Relaxed structures: P4/nmm NdOBr(001) on Imma Zn2SnO4(010) [spinel (110)]

6 cells of NdOBr(001) on 2 of Zn2SnO4(010), with [110] along [100]; the film is strained by +4.6% and +0.9% in the plane and −4.5% along its normal. The learned potential PET-MAD placed the film on the substrate, for up to three pairs of terminations. DFT then relaxed up to 6 Å on each side of the interface, with the rest of the substrate held and the rest of the film rigid, and the same atoms of each slab alone.

The interface (36 Br, 36 Nd, 164 O, 32 Sn and 64 Zn atoms), relaxed in r2SCAN+rVV10:
332
Lattice="5.9844 0 0 0 17.3192 0 0 0 60.48" pbc="T T F"
O 0.005 2.157 7.269
O 2.995 2.173 7.265
O 0.005 10.817 7.269
O 2.995 10.832 7.265
O 2.994 6.004 7.359
O 0.005 6.984 7.362
O 2.994 14.663 7.359
O 0.005 15.643 7.362
Sn 0.003 0.271 7.506
Sn 2.993 4.059 7.505
Sn 0.003 8.931 7.506
Sn 2.993 12.718 7.505
Zn 1.502 6.497 8.745
Zn 4.493 6.492 8.743
Zn 1.502 15.156 8.745
Zn 4.493 15.152 8.743
O 1.439 0.024 8.982
O 4.549 0.022 8.98
Zn 2.995 1.258 8.998
Zn 0.001 3.07 9.001
O 1.557 4.306 8.98
O 4.429 4.306 8.981
O 1.439 8.683 8.982
O 4.549 8.682 8.98
Zn 2.995 9.918 8.998
Zn 0.001 11.73 9.001
O 1.557 12.965 8.98
O 4.429 12.966 8.981
O 2.991 6.412 10.297
O 5.983 6.577 10.297
O 2.991 15.072 10.297
O 5.983 15.237 10.297
Sn 2.993 4.396 10.521
Sn 0 8.593 10.521
Sn 2.993 13.056 10.521
Sn 0 17.253 10.521
O 0 1.984 10.636
O 2.993 2.345 10.633
O 0 10.644 10.636
O 2.993 11.004 10.633
Zn 0.001 5.582 12.021
Zn 2.993 7.408 12.021
Zn 0.001 14.241 12.021
Zn 2.993 16.067 12.021
Zn 1.499 2.163 12.051
Zn 4.491 2.166 12.052
O 1.59 4.351 12.062
O 4.395 4.352 12.062
O 1.402 8.638 12.061
O 4.583 8.639 12.061
Zn 1.499 10.823 12.051
Zn 4.491 10.826 12.052
O 1.59 13.01 12.062
O 4.395 13.012 12.062
O 1.402 17.297 12.061
O 4.583 17.298 12.061
O 0 2.038 13.504
O 2.992 2.292 13.504
O 0 10.698 13.504
O 2.992 10.951 13.504
Sn 0 0 13.609
Sn 2.992 4.33 13.609
Sn 0 8.66 13.609
Sn 2.992 12.989 13.609
O 2.992 6.368 13.715
O 0 6.622 13.715
O 2.992 15.027 13.715
O 0 15.281 13.715
Zn 2.992 1.222 15.168
Zn 0 3.108 15.168
O 1.593 4.335 15.168
O 4.391 4.335 15.168
Zn 1.496 6.495 15.168
Zn 4.488 6.495 15.168
O 1.399 8.654 15.168
O 4.585 8.654 15.168
Zn 2.992 9.882 15.168
Zn 0 11.768 15.168
O 1.593 12.995 15.168
O 4.391 12.995 15.168
Zn 1.496 15.154 15.168
Zn 4.488 15.154 15.168
O 1.399 17.314 15.168
O 4.585 17.314 15.168
O 2.992 6.368 16.622
O 0 6.622 16.622
O 2.992 15.027 16.622
O 0 15.281 16.622
Sn 0 0 16.727
Sn 2.992 4.33 16.727
Sn 0 8.66 16.727
Sn 2.992 12.989 16.727
O 0 2.038 16.833
O 2.992 2.292 16.833
O 0 10.698 16.833
O 2.992 10.951 16.833
O 1.399 0.006 18.286
O 4.585 0.006 18.286
Zn 1.496 2.165 18.286
Zn 4.488 2.165 18.286
O 1.593 4.324 18.286
O 4.391 4.324 18.286
Zn 0 5.552 18.286
Zn 2.992 7.438 18.286
O 1.399 8.665 18.286
O 4.585 8.665 18.286
Zn 1.496 10.825 18.286
Zn 4.488 10.825 18.286
O 1.593 12.984 18.286
O 4.391 12.984 18.286
Zn 0 14.211 18.286
Zn 2.992 16.097 18.286
O 0 2.038 19.74
O 2.992 2.292 19.74
O 0 10.698 19.74
O 2.992 10.951 19.74
Sn 0 0 19.845
Sn 2.992 4.33 19.845
Sn 0 8.66 19.845
Sn 2.992 12.989 19.845
O 2.992 6.368 19.951
O 0 6.622 19.951
O 2.992 15.027 19.951
O 0 15.281 19.951
Zn 2.992 1.222 21.404
Zn 0 3.108 21.404
O 1.593 4.335 21.404
O 4.391 4.335 21.404
Zn 1.496 6.495 21.404
Zn 4.488 6.495 21.404
O 1.399 8.654 21.404
O 4.585 8.654 21.404
Zn 2.992 9.882 21.404
Zn 0 11.768 21.404
O 1.593 12.995 21.404
O 4.391 12.995 21.404
Zn 1.496 15.154 21.404
Zn 4.488 15.154 21.404
O 1.399 17.314 21.404
O 4.585 17.314 21.404
O 2.992 6.368 22.858
O 0 6.622 22.858
O 2.992 15.027 22.858
O 0 15.281 22.858
Sn 0 0 22.963
Sn 2.992 4.33 22.963
Sn 0 8.66 22.963
Sn 2.992 12.989 22.963
O 0 2.038 23.069
O 2.992 2.292 23.069
O 0 10.698 23.069
O 2.992 10.951 23.069
O 1.399 0.006 24.522
O 4.585 0.006 24.522
Zn 1.496 2.165 24.522
Zn 4.488 2.165 24.522
O 1.593 4.324 24.522
O 4.391 4.324 24.522
Zn 0 5.552 24.522
Zn 2.992 7.438 24.522
O 1.399 8.665 24.522
O 4.585 8.665 24.522
Zn 1.496 10.825 24.522
Zn 4.488 10.825 24.522
O 1.593 12.984 24.522
O 4.391 12.984 24.522
Zn 0 14.211 24.522
Zn 2.992 16.097 24.522
O 0 2.029 25.95
O 2.992 2.297 25.959
O 0 10.696 25.96
O 2.992 10.961 25.951
Sn 2.992 4.33 26.089
Sn 0 8.663 26.09
Sn 2.992 12.996 26.091
Sn 0 17.313 26.088
O 2.992 6.369 26.166
O 0 6.622 26.166
O 2.992 15.035 26.174
O 0 15.276 26.173
Zn 0 3.169 27.532
Zn 2.992 9.825 27.538
Zn 2.992 1.158 27.551
O 1.6 4.384 27.643
O 4.384 4.385 27.643
Zn 1.496 6.497 27.582
Zn 4.488 6.497 27.582
O 1.392 8.607 27.643
O 4.592 8.607 27.643
Zn 0 11.839 27.555
O 1.602 13.051 27.644
O 4.382 13.05 27.644
Zn 1.495 15.154 27.602
Zn 4.489 15.154 27.602
O 1.391 17.264 27.642
O 4.593 17.264 27.642
O 0 2.035 29.118
O 2.992 2.296 29.143
O 2.992 6.381 29.085
O 0 6.61 29.09
O 0 10.696 29.143
O 2.991 10.966 29.119
O 2.992 15.059 29.12
O 0 15.261 29.117
Sn 2.992 4.356 29.281
Sn 0 8.638 29.281
Sn 2.992 13.029 29.283
Sn -0.001 17.289 29.274
Zn 0 5.086 30.205
Zn 2.992 7.89 30.218
Zn 5.984 13.797 30.343
Zn 2.992 16.55 30.304
Zn 1.477 2.167 30.447
Zn 4.507 2.167 30.448
Zn 1.512 10.831 30.446
Zn 4.471 10.83 30.446
O 1.437 0.24 30.672
O 4.547 0.24 30.672
O 1.535 4.098 30.666
O 4.45 4.099 30.665
O 1.465 8.897 30.657
O 4.518 8.898 30.656
O 1.547 12.759 30.674
O 4.436 12.759 30.674
Br 5.981 2.389 33.208
Br 2.988 10.971 33.214
Br 5.981 14.074 33.237
Br 2.988 5.429 33.287
Br 2.989 16.765 33.319
Br 5.98 8.121 33.371
Nd 2.987 2.432 34.811
Nd 5.98 5.335 34.83
Nd 2.988 8.164 34.838
Nd 5.98 11.039 34.821
Nd 2.988 13.965 34.791
Nd 5.98 16.842 34.79
O 1.492 0.976 35.917
O 4.483 0.976 35.917
O 1.491 3.851 35.924
O 4.484 3.851 35.924
O 1.491 12.513 35.9
O 4.485 12.513 35.9
O 1.489 15.396 35.94
O 4.486 15.396 35.94
O 1.492 6.737 35.995
O 4.483 6.737 35.995
O 1.493 9.639 35.957
O 4.482 9.639 35.957
Nd 2.988 16.846 37.049
Nd 5.98 2.411 37.057
Nd 2.988 5.293 37.085
Nd 5.98 8.189 37.09
Nd 2.988 11.08 37.065
Nd 5.98 13.956 37.052
Br 2.988 2.413 38.53
Br 5.98 5.299 38.53
Br 2.988 8.186 38.53
Br 5.98 11.072 38.53
Br 2.988 13.959 38.53
Br 5.98 16.845 38.53
Br 5.98 2.413 40.515
Br 2.988 5.299 40.515
Br 5.98 8.186 40.515
Br 2.988 11.072 40.515
Br 5.98 13.959 40.515
Br 2.988 16.845 40.515
Nd 2.987 2.413 41.981
Nd 5.979 5.3 41.981
Nd 2.987 8.186 41.981
Nd 5.979 11.073 41.981
Nd 2.987 13.959 41.981
Nd 5.979 16.846 41.981
O 1.489 0.97 43.103
O 4.483 0.971 43.104
O 1.491 3.857 43.104
O 4.481 3.856 43.103
O 1.489 6.743 43.103
O 4.483 6.744 43.104
O 1.491 9.63 43.104
O 4.481 9.63 43.103
O 1.489 12.516 43.103
O 4.483 12.517 43.104
O 1.491 15.403 43.104
O 4.481 15.403 43.103
Nd 5.98 2.415 44.226
Nd 2.988 5.302 44.226
Nd 5.98 8.188 44.226
Nd 2.988 11.075 44.226
Nd 5.98 13.962 44.226
Nd 2.988 16.848 44.226
Br 2.988 2.413 45.693
Br 5.98 5.299 45.693
Br 2.988 8.186 45.693
Br 5.98 11.072 45.693
Br 2.988 13.959 45.693
Br 5.98 16.845 45.693
Br 5.98 2.413 47.677
Br 2.988 5.299 47.677
Br 5.98 8.186 47.677
Br 2.988 11.072 47.677
Br 5.98 13.959 47.677
Br 2.988 16.845 47.677
Nd 2.987 2.415 49.167
Nd 5.979 5.302 49.167
Nd 2.987 8.188 49.167
Nd 5.979 11.075 49.167
Nd 2.987 13.961 49.167
Nd 5.979 16.848 49.167
O 1.494 0.973 50.361
O 4.488 0.971 50.363
O 1.496 3.857 50.363
O 4.487 3.859 50.361
O 1.494 6.746 50.361
O 4.488 6.744 50.363
O 1.496 9.631 50.363
O 4.487 9.632 50.361
O 1.494 12.519 50.361
O 4.488 12.517 50.363
O 1.496 15.404 50.363
O 4.487 15.405 50.361
Nd 5.984 2.418 51.549
Nd 2.991 5.305 51.549
Nd 5.984 8.191 51.549
Nd 2.991 11.078 51.549
Nd 5.984 13.964 51.549
Nd 2.991 16.851 51.549
Br 2.988 2.413 53.14
Br 5.981 5.299 53.14
Br 2.988 8.186 53.14
Br 5.981 11.072 53.14
Br 2.988 13.959 53.14
Br 5.981 16.845 53.14

The strained slab of P4/nmm NdOBr(001) alone (36 Br, 36 Nd and 36 O atoms), relaxed in r2SCAN+rVV10:
108
Lattice="5.9844 0 0 0 17.3192 0 0 0 33.6" pbc="T T F"
Br 5.978 2.421 6.916
Br 2.986 5.307 6.916
Br 5.978 8.194 6.916
Br 2.986 11.08 6.916
Br 5.978 13.967 6.916
Br 2.986 16.854 6.916
Nd 2.986 2.422 8.499
Nd 5.979 5.309 8.499
Nd 2.986 8.195 8.499
Nd 5.979 11.082 8.499
Nd 2.986 13.968 8.499
Nd 5.979 16.855 8.499
O 1.49 0.979 9.623
O 4.482 0.978 9.623
O 1.49 3.865 9.623
O 4.482 3.865 9.623
O 1.49 6.752 9.623
O 4.482 6.751 9.623
O 1.49 9.638 9.623
O 4.482 9.638 9.623
O 1.49 12.525 9.623
O 4.482 12.524 9.623
O 1.49 15.411 9.623
O 4.482 15.411 9.623
Nd 5.978 2.422 10.754
Nd 2.986 5.308 10.754
Nd 5.978 8.195 10.754
Nd 2.986 11.082 10.754
Nd 5.978 13.968 10.754
Nd 2.986 16.855 10.754
Br 2.986 2.421 12.227
Br 5.978 5.308 12.227
Br 2.986 8.194 12.227
Br 5.978 11.081 12.227
Br 2.986 13.967 12.227
Br 5.978 16.854 12.227
Br 5.979 2.421 14.211
Br 2.987 5.308 14.211
Br 5.979 8.194 14.211
Br 2.987 11.081 14.211
Br 5.979 13.967 14.211
Br 2.987 16.854 14.211
Nd 2.985 2.421 15.677
Nd 5.977 5.308 15.677
Nd 2.985 8.194 15.677
Nd 5.977 11.081 15.677
Nd 2.985 13.968 15.677
Nd 5.977 16.854 15.677
O 1.487 0.978 16.799
O 4.481 0.979 16.8
O 1.489 3.865 16.8
O 4.479 3.865 16.799
O 1.487 6.751 16.799
O 4.481 6.752 16.8
O 1.489 9.638 16.8
O 4.479 9.638 16.799
O 1.487 12.524 16.799
O 4.481 12.525 16.8
O 1.489 15.412 16.8
O 4.479 15.411 16.799
Nd 5.978 2.424 17.922
Nd 2.986 5.31 17.922
Nd 5.978 8.197 17.922
Nd 2.986 11.083 17.922
Nd 5.978 13.97 17.922
Nd 2.986 16.856 17.922
Br 2.986 2.421 19.389
Br 5.978 5.308 19.389
Br 2.986 8.194 19.389
Br 5.978 11.081 19.389
Br 2.986 13.967 19.389
Br 5.978 16.854 19.389
Br 5.979 2.421 21.373
Br 2.987 5.308 21.373
Br 5.979 8.194 21.373
Br 2.987 11.081 21.373
Br 5.979 13.967 21.373
Br 2.987 16.854 21.373
Nd 2.986 2.424 22.863
Nd 5.978 5.31 22.863
Nd 2.986 8.197 22.863
Nd 5.978 11.083 22.863
Nd 2.986 13.97 22.863
Nd 5.978 16.856 22.863
O 1.493 0.981 24.057
O 4.486 0.979 24.059
O 1.494 3.866 24.059
O 4.485 3.867 24.057
O 1.493 6.754 24.057
O 4.486 6.752 24.059
O 1.494 9.639 24.059
O 4.485 9.64 24.057
O 1.493 12.527 24.057
O 4.486 12.525 24.059
O 1.494 15.412 24.059
O 4.485 15.414 24.057
Nd 5.982 2.426 25.245
Nd 2.99 5.313 25.245
Nd 5.982 8.199 25.245
Nd 2.99 11.086 25.245
Nd 5.982 13.973 25.245
Nd 2.99 16.859 25.245
Br 2.987 2.421 26.837
Br 5.979 5.308 26.837
Br 2.987 8.194 26.837
Br 5.979 11.081 26.837
Br 2.987 13.967 26.837
Br 5.979 16.854 26.837
